Relaxed structures: Pa-3 PtP2(110) on F-43m GaN(110)

1 cell of PtP2(110) on 3 of GaN(110), with [001] along [1-1-2]; the film is strained by −3.6% and −3.6% in the plane and +2.5% along its normal. The learned potential PET-MAD placed the film on the substrate, for up to three pairs of terminations. DFT then relaxed up to 6 Å on each side of the interface, with the rest of the substrate held and the rest of the film rigid, and the same atoms of each slab alone.

The strained slab of Pa-3 PtP2(110) alone (44 P and 22 Pt atoms), relaxed in r2SCAN+rVV10:
66
Lattice="3.1795 4.4965 0 -6.359 4.4965 0 0 0 35.84" pbc="T T F"
P -2.245 2.035 6.613
P -2.84 7.812 7.411
P -3.827 3.304 7.658
Pt -0.514 3.431 7.716
Pt -3.347 5.587 7.731
P 0.903 5.179 8.376
P 0.942 1.788 8.54
Pt 2.94 4.514 9.529
P -1.492 3.549 9.745
P -2.198 5.543 9.666
Pt -0.247 6.772 9.744
P 1.661 2.757 10.421
P -4.714 3.91 10.8
P -0.754 1.098 11.677
Pt -0.237 3.396 11.714
Pt -3.461 5.665 11.696
P 0.291 5.669 11.748
P -2.192 7.415 12.604
P -2.194 4.043 12.882
P 0.943 3.279 13.779
Pt 2.92 4.532 13.777
P -4.645 5.785 13.779
Pt -0.259 6.78 13.78
P -1.506 5.021 14.677
P -1.506 1.649 14.952
P -3.965 3.375 15.85
Pt -3.441 5.656 15.849
P -2.915 7.939 15.848
Pt -0.259 3.408 15.851
P 0.987 5.166 16.746
P 0.985 1.795 17.024
P -1.465 3.537 17.921
Pt 2.921 4.532 17.922
P -2.237 5.527 17.922
Pt -0.26 6.781 17.919
P 1.674 2.773 18.819
P -4.686 3.897 19.094
P -0.786 1.127 19.992
Pt -0.261 3.408 19.991
Pt -3.438 5.656 19.993
P 0.264 5.69 19.991
P -2.192 7.415 20.889
P -2.194 4.043 21.166
P 0.943 3.279 22.064
Pt 2.92 4.532 22.061
P -4.645 5.785 22.063
Pt -0.259 6.78 22.064
P -1.506 5.021 22.961
P -1.506 1.649 23.236
P -3.992 3.407 24.087
Pt -0.244 3.4 24.141
Pt -3.462 5.673 24.12
P -2.943 7.965 24.16
P 1.014 5.154 25.036
P 0.989 1.797 25.414
P -2.202 5.54 26.094
Pt -0.265 6.805 26.067
P -1.494 3.536 26.161
Pt 2.897 4.531 26.317
P 1.699 2.749 27.294
P -4.608 3.881 27.477
Pt -0.371 3.444 28.135
Pt -3.199 5.623 28.146
P 0.097 5.726 28.158
P -0.894 1.206 28.419
P -1.498 6.935 29.2
